Computed properties of Ba3In4O9 (R-3)

Ba3In4O9 was built from Ba3Sc4O9 (R-3; itself a constructed crystal) by replacing Sc by In.

We optimised the atoms and lattice with plane-wave r2SCAN in our DFT code, keeping the symmetry. We then ran the hybrid HSE06 (VASP) on the result. For comparison we relaxed it with PBEsol (our DFT code).

Computing times, on virtual CPUs of a shared AMD EPYC server
Method | k-points | One run
r2SCAN (our DFT code) | 5×5×5 | 68 s on 1 CPU
PBEsol (our DFT code) | 5×5×5 | 48 s on 1 CPU
SCAN+rVV10 (VASP) | 5×5×5 | not given
r2SCAN+rVV10 (our DFT code) | 5×5×5 | 53 s on 1 CPU
DD-r2SCANH (VASP) | 3×3×3 | not given
HSE06 (VASP) | 3×3×3 | not given
One run is the wall time to compute the 16-atom cell from scratch, at fixed geometry with those k-points, plus any analysis of its bands, orbitals and charges, which differs between methods. One run of DD-r2SCANH (VASP) leaves out the run for its permittivity.

The crystal is trigonal (R-3). Its primitive cell in extended XYZ format, in Å:
16
Lattice="-5.9131 0 0 2.9566 -5.1209 0 2.9566 1.707 8.1538" pbc="T T T"
O 1.478 -2.56 0
O -2.957 0 0
O -1.478 -2.56 0
O -0.307 -1.634 5.44
O 0.307 -1.78 2.713
O -1.262 1.083 5.44
O 1.262 -4.497 2.713
O 1.569 0.551 5.44
O -1.569 -3.965 2.713
In 0 -3.414 4.265
In 0 0 3.889
In 0 -3.414 1.263
In 0 0 6.891
Ba 0 0 0
Ba 2.957 -1.707 6.038
Ba -2.957 -1.707 2.115

In has 6 O at 2.12 to 2.27 Å.

Property | r2SCAN | HSE06 | PBEsol
Band gap (eV) | 2.26 | 3.09 | 1.68
Formation energy (eV/atom) | −2.240 | n/a | −2.047
Volume per atom (Å³) | 15.43 | n/a | 15.29
Bulk modulus (GPa) | n/a | n/a | 117
Harmonic-mean electron mass (m_e) | 0.272 | n/a | 0.253
Mean electronic permittivity | 4.30 | n/a | 4.83

In r2SCAN the gap is nearly direct; the valence edge is mainly O p; the conduction edge is mainly In s and O s. The hybrid DD-r2SCANH in the program VASP disagrees on the band gap, giving 4.05 eV.

At 0 K, r2SCAN finds it unstable, with imaginary vibration at the zone centre (down to 76i cm⁻¹).